Relaxed structures from a DFT study of a free-standing 0.47 nm diameter [2-1-10] nanowire of Pd2Si (P-62m); 8 atoms per repeat

They can include metastable forms, forms that only their symmetry keeps from distorting, and reference structures, such as a clean host or a free molecule. Many lattices were held, and may come from another functional.

A wire (5 Pd and 3 Si atoms), relaxed in PBEsol:
8
Lattice="6.4791 0 0 0 14.5 0 0 -7.25 12.5574" pbc="T F F"
Pd 0.38 3.625 4.466
Pd 2.617 2.251 5.569
Pd 2.617 4.999 5.569
Si 0.412 2.215 6.295
Si 0.412 5.035 6.295
Pd 4.922 3.625 6.416
Si 2.828 3.625 7.437
Pd 0.631 3.625 8.182

A wire (5 Pd and 3 Si atoms), relaxed in r2SCAN:
8
Lattice="6.4791 0 0 0 14.5 0 0 -7.25 12.5574" pbc="T F F"
Pd 0.364 3.625 4.456
Pd 2.626 2.215 5.567
Pd 2.626 5.035 5.567
Si 0.42 2.217 6.295
Si 0.42 5.034 6.295
Pd 4.923 3.625 6.437
Si 2.809 3.625 7.409
Pd 0.631 3.625 8.203

A wire (5 Pd and 3 Si atoms, net moment 1 μB), relaxed in r2SCAN:
8
Lattice="6.4791 0 0 0 14.5 0 0 -7.25 12.5574" pbc="T F F"
Pd 0.392 3.625 4.45
Pd 2.607 2.215 5.57
Pd 2.607 5.034 5.57
Si 0.407 2.229 6.302
Si 0.407 5.022 6.302
Pd 4.923 3.625 6.414
Si 2.826 3.625 7.409
Pd 0.65 3.625 8.212
